Relaxed surfaces of BaZnO2 (P3121)

Miller indices refer to the conventional cell with roughly a = 5.9 Å, c = 6.7 Å. A slab's termination, or an adsorbate's site, needn't be the most stable one. Unless it was free, the lattice is the bulk crystal's, which may come from another functional.

A (0001) slab (12 Ba, 24 O and 12 Zn atoms), relaxed in r2SCAN:
48
Lattice="5.8799 0 0 0 10.1842 0 0 0 29.2584" pbc="T T F"
Ba 2.216 0.096 7.886
O 3.227 2.395 8.174
O 0.758 8.406 8.494
Zn 1.928 3.165 9.132
Zn 5.036 8.242 9.323
O 3.697 9.501 9.766
O 0.91 4.363 10.026
Ba 4.805 1.863 10.145
Ba 1.98 6.815 10.103
O 1.466 1.414 10.302
O 4.612 6.766 10.529
Zn 5.365 5.141 11.214
Zn 2.355 10.155 11.191
O 4.481 3.653 12.101
O 1.625 8.634 12.101
Ba 1.829 3.289 12.414
Ba 4.835 8.5 12.507
O 3.662 0.717 12.575
O 0.79 5.697 12.704
Zn 4.563 2.157 13.483
Zn 1.702 7.187 13.469
O 0.385 2.135 14.375
O 3.392 7.248 14.391
Ba 4.924 5.105 14.619
Ba 1.984 10.172 14.64
O 3.325 2.957 14.883
O 0.452 8.028 14.868
Zn 1.623 2.935 15.775
Zn 4.642 8.089 15.789
O 3.73 9.579 16.554
O 0.722 4.375 16.683
Ba 4.769 1.803 16.845
Ba 1.895 6.776 16.751
O 1.541 1.439 17.158
O 4.565 6.642 17.157
Zn 2.425 10.135 18.045
Zn 5.295 5.122 18.068
O 1.672 8.511 18.73
O 4.406 3.678 18.957
Ba 1.865 3.229 19.114
O 3.85 0.729 19.232
Ba 4.92 8.461 19.156
O 0.757 5.775 19.493
Zn 2.096 7.035 19.935
Zn 4.868 1.928 20.126
O 3.698 6.87 20.764
O 0.287 2.697 21.085
Ba 5.156 4.996 21.373

A (10-10) slab (9 Ba, 18 O and 9 Zn atoms), relaxed in r2SCAN with the first 16 atoms held:
36
Lattice="5.8799 0 0 0 6.7292 0 0 0 30.7186" pbc="T T F"
O 4.558 5.334 12.385
Ba 1.924 5.608 12.634
O 3.439 1.395 13.03
Zn 1.717 2.243 12.992
Zn 4.657 0 13.849
O 0.499 0.848 13.811
Ba 4.864 3.365 14.207
O 1.618 3.638 14.456
O 3.763 5.881 15.321
Ba 2.032 1.122 15.967
Zn 2.445 4.486 15.967
O 3.763 3.091 16.612
O 1.618 5.334 17.477
Ba 4.864 5.608 17.726
O 0.499 1.395 18.123
Zn 4.657 2.243 18.084
O 0.608 1.689 7.975
Zn 4.714 2.026 8.218
Zn 1.565 0.352 8.886
O 3.318 0.994 8.921
Ba 1.947 3.585 9.09
O 4.469 3.54 9.456
O 0.891 5.876 10.17
Zn 5.361 4.513 10.81
Ba 4.953 1.106 10.978
O 0.863 3.128 11.504
Zn 1.75 0.001 18.939
O 3.468 0.851 18.922
Ba 1.896 3.36 19.279
O 4.548 3.655 19.508
O 0.898 5.935 20.466
Ba 5.068 1.103 21.04
Zn 5.289 4.473 21.091
O 0.811 3.18 21.69
O 4.303 5.619 22.245
Ba 1.951 5.176 22.647
